Relaxed structures: P63/mmc BN(0001) on P212121 BaSiO3(001)

15 cells of BN(0001) on 3 of BaSiO3(001), with [1-210] along [110]; the film is strained by −1.5% and −4.6% in the plane and −1.7% along its normal. The learned potential PET-MAD placed the film on the substrate, for up to three pairs of terminations. DFT then relaxed up to 6 Å on each side of the interface, with the rest of the substrate held and the rest of the film rigid, and the same atoms of each slab alone.

The strained slab of P63/mmc BN(0001) alone (90 B and 90 N atoms), relaxed in r2SCAN+rVV10:
180
Lattice="4.5694 5.5765 0 -9.1388 5.5765 0 0 0 30.24" pbc="T T F"
N -0.431 6.653 6.782
B -1.551 7.514 6.812
N -3.783 9.269 6.788
N 2.912 4.048 6.892
B 1.799 4.91 6.935
N 2.011 6.296 6.897
N -2.877 7.019 6.878
B 0.888 7.151 6.932
B -3.993 7.886 6.917
N -1.339 8.9 6.889
B -4.902 10.126 6.901
B -0.637 5.288 7.048
B -2.464 9.754 6.977
N -0.126 0.343 7.109
N 0.481 4.425 7.1
B -1.249 1.2 7.153
N -3.481 2.936 7.171
B -4.598 3.798 7.155
B -3.073 5.664 7.191
N -5.301 7.407 7.167
B -6.424 8.264 7.165
B -2.163 3.428 7.334
N -1.948 4.814 7.285
N -6.833 5.53 7.284
B -5.509 6.029 7.304
B -7.947 6.399 7.303
N 1.406 2.206 7.417
N -1.048 2.563 7.419
B 0.28 3.06 7.351
N -4.392 5.171 7.353
N -1.539 7.454 10.146
B -0.419 6.596 10.241
N -4.887 10.063 10.227
B 2.931 3.992 10.321
N 1.811 4.845 10.257
B 2.021 6.226 10.312
B -2.857 6.966 10.318
N 0.907 7.088 10.257
N -3.98 7.821 10.276
B -1.331 8.829 10.315
B -3.77 9.203 10.251
N -2.448 9.688 10.337
N -0.623 5.224 10.407
B -0.116 0.278 10.457
N -1.237 1.131 10.497
B -3.469 2.879 10.49
N -4.592 3.73 10.525
B 0.497 4.365 10.456
B -5.292 7.343 10.508
N -6.41 8.205 10.533
B -1.031 2.507 10.644
B -1.943 4.744 10.57
B -4.383 5.11 10.615
B -6.819 5.479 10.567
N -3.06 5.608 10.569
N -7.941 6.33 10.646
B 1.408 2.137 10.653
N 0.293 3.002 10.684
N -2.154 3.363 10.671
N -5.498 5.97 10.664
N -0.127 0.344 13.771
B -1.244 1.199 13.771
N 1.396 2.203 13.771
N -1.041 2.575 13.771
N -3.478 2.947 13.771
B 0.279 3.058 13.771
B -2.158 3.43 13.771
B -4.595 3.802 13.771
N 2.919 4.062 13.771
N 0.482 4.434 13.771
N -1.955 4.806 13.771
B 1.802 4.917 13.771
N -4.392 5.178 13.771
B -0.635 5.289 13.771
N -6.829 5.549 13.771
B -3.072 5.661 13.771
B -5.509 6.032 13.771
N 2.005 6.293 13.771
B -7.946 6.404 13.771
N -0.432 6.665 13.771
N -2.869 7.036 13.771
B 0.888 7.148 13.771
N -5.306 7.408 13.771
B -1.549 7.519 13.771
B -3.986 7.891 13.771
B -6.423 8.263 13.771
N -1.346 8.895 13.771
N -3.783 9.267 13.771
B -2.463 9.75 13.771
B -4.9 10.122 13.771
B -0.127 0.343 16.95
N -1.245 1.198 16.95
B 1.396 2.202 16.95
B -1.041 2.574 16.95
B -3.478 2.946 16.95
N 0.278 3.057 16.95
N -2.159 3.429 16.95
N -4.596 3.801 16.95
B 2.919 4.061 16.95
B 0.482 4.433 16.95
B -1.955 4.804 16.95
N 1.801 4.916 16.95
B -4.392 5.176 16.95
N -0.636 5.288 16.95
B -6.829 5.548 16.95
N -3.073 5.659 16.95
N -5.51 6.031 16.95
B 2.005 6.292 16.95
N -7.947 6.403 16.95
B -0.432 6.663 16.95
B -2.869 7.035 16.95
N 0.887 7.147 16.95
B -5.306 7.407 16.95
N -1.55 7.518 16.95
N -3.987 7.89 16.95
N -6.424 8.262 16.95
B -1.346 8.894 16.95
B -3.783 9.266 16.95
N -2.463 9.749 16.95
N -4.901 10.121 16.95
N -0.114 0.369 20.211
B -1.231 1.224 20.21
N 1.409 2.228 20.211
N -1.028 2.6 20.211
N -3.465 2.972 20.211
B 0.292 3.083 20.21
B -2.145 3.455 20.21
B -4.582 3.826 20.21
N 2.933 4.087 20.211
N 0.496 4.459 20.211
N -1.941 4.831 20.211
B 1.815 4.942 20.21
N -4.378 5.202 20.211
B -0.622 5.314 20.21
N -6.815 5.574 20.211
B -3.059 5.685 20.21
B -5.496 6.057 20.21
N 2.019 6.318 20.211
B -7.933 6.429 20.21
N -0.418 6.689 20.211
N -2.855 7.061 20.211
B 0.901 7.172 20.21
N -5.292 7.433 20.211
B -1.536 7.544 20.21
B -3.973 7.916 20.21
B -6.41 8.288 20.21
N -1.332 8.92 20.211
N -3.769 9.292 20.211
B -2.45 9.775 20.21
B -4.887 10.146 20.21
B -0.146 0.323 23.491
N -1.264 1.178 23.487
B 1.377 2.182 23.491
B -1.06 2.554 23.491
B -3.497 2.925 23.491
N 0.26 3.037 23.487
N -2.178 3.409 23.487
N -4.615 3.78 23.487
B 2.9 4.041 23.491
B 0.463 4.412 23.491
B -1.974 4.784 23.491
N 1.783 4.896 23.487
B -4.411 5.156 23.491
N -0.654 5.268 23.487
B -6.848 5.528 23.491
N -3.091 5.639 23.487
N -5.528 6.011 23.487
B 1.987 6.271 23.491
N -7.965 6.383 23.487
B -0.451 6.643 23.491
B -2.888 7.015 23.491
N 0.869 7.127 23.487
B -5.325 7.386 23.491
N -1.568 7.498 23.487
N -4.005 7.87 23.487
N -6.442 8.242 23.487
B -1.364 8.874 23.491
B -3.801 9.245 23.491
N -2.482 9.729 23.487
N -4.919 10.101 23.487
